Computed properties of La2AgGa10 (C2/m)

The starting structure is a guess, made by putting other elements into another crystal's structure, and relaxing or resizing it with learned potentials.

How was it computed?
The geometry is from r2SCAN (our DFT code, 500 eV cutoff) under symmetry constraints. Values from PBEsol (our DFT code) and the machine-learned potential PET-OMAD-S follow a separate relaxation.

Computing times, on virtual CPUs of a shared AMD EPYC server
Method | k-points | One run
r2SCAN (our DFT code) | 7×7×2 | 82 s on 1 CPU
r2SCAN (VASP) | 7×7×2 | not given
PBEsol (our DFT code) | 7×7×2 | 51 s on 1 CPU
r2SCAN+D3(BJ)+SOC (our DFT code) | 7×7×2 | 2 min on 2 CPUs
MS1 (VASP) | 7×7×2 | not given
HSE06 (our DFT code) | 7×7×2 | 77 s on 6 CPUs
PET-OMAD-S | n/a | under 1 s on 1 CPU
One run is the wall time to compute the 13-atom cell from scratch, at fixed geometry with those k-points, plus any analysis of its bands, orbitals and charges, which differs between methods.

To within 0.02 Å, the relaxed crystal has the higher symmetry I4/mmm. In a test of crystals so near a higher symmetry, about one in twenty had stopped over 1 meV per atom short of its minimum. The density of states is a broadened average over interpolated bands, and can be 20% or more from the value at the Fermi level itself.

Where are the atoms?
The crystal is monoclinic (C2/m). Its primitive cell in POSCAR format:
La2AgGa10
1.0
-4.4981 0.0008 -0.0006
0.0008 -4.4981 -0.0006
-2.2469 -2.2469 12.8507
Ga Ag La
10 1 2
Direct
0.7513 0.2487 0.5
0.2487 0.7513 0.5
0.6978 0.6978 0.6029
0.3022 0.3022 0.3971
0.6036 0.6036 0.7936
0.3965 0.3965 0.2064
0.9468 0.4476 0.1054
0.0532 0.5524 0.8946
0.4476 0.9468 0.1054
0.5524 0.0532 0.8946
0 0 0
0.8533 0.8533 0.2935
0.1467 0.1467 0.7065

What does the calculation predict?
Property | r2SCAN | PBEsol | PET-OMAD-S
Formation energy (eV/atom) | −0.452 | −0.436 | −0.365
Volume per atom (Å³) | 20.00 | 19.54 | 19.99
Bulk modulus (GPa) | n/a | 77 | n/a
Density of states within 0.4 eV of E_F (states/eV per atom) | 0.27 | 0.30 | n/a

It has no band gap in r2SCAN. It has none in HSE06 either.

What is known of its stability?
At 0 K, PBEsol finds no imaginary vibration at the zone centre, though PET-OMAD-S finds it unstable, with imaginary vibration at the zone centre (down to 47i cm⁻¹).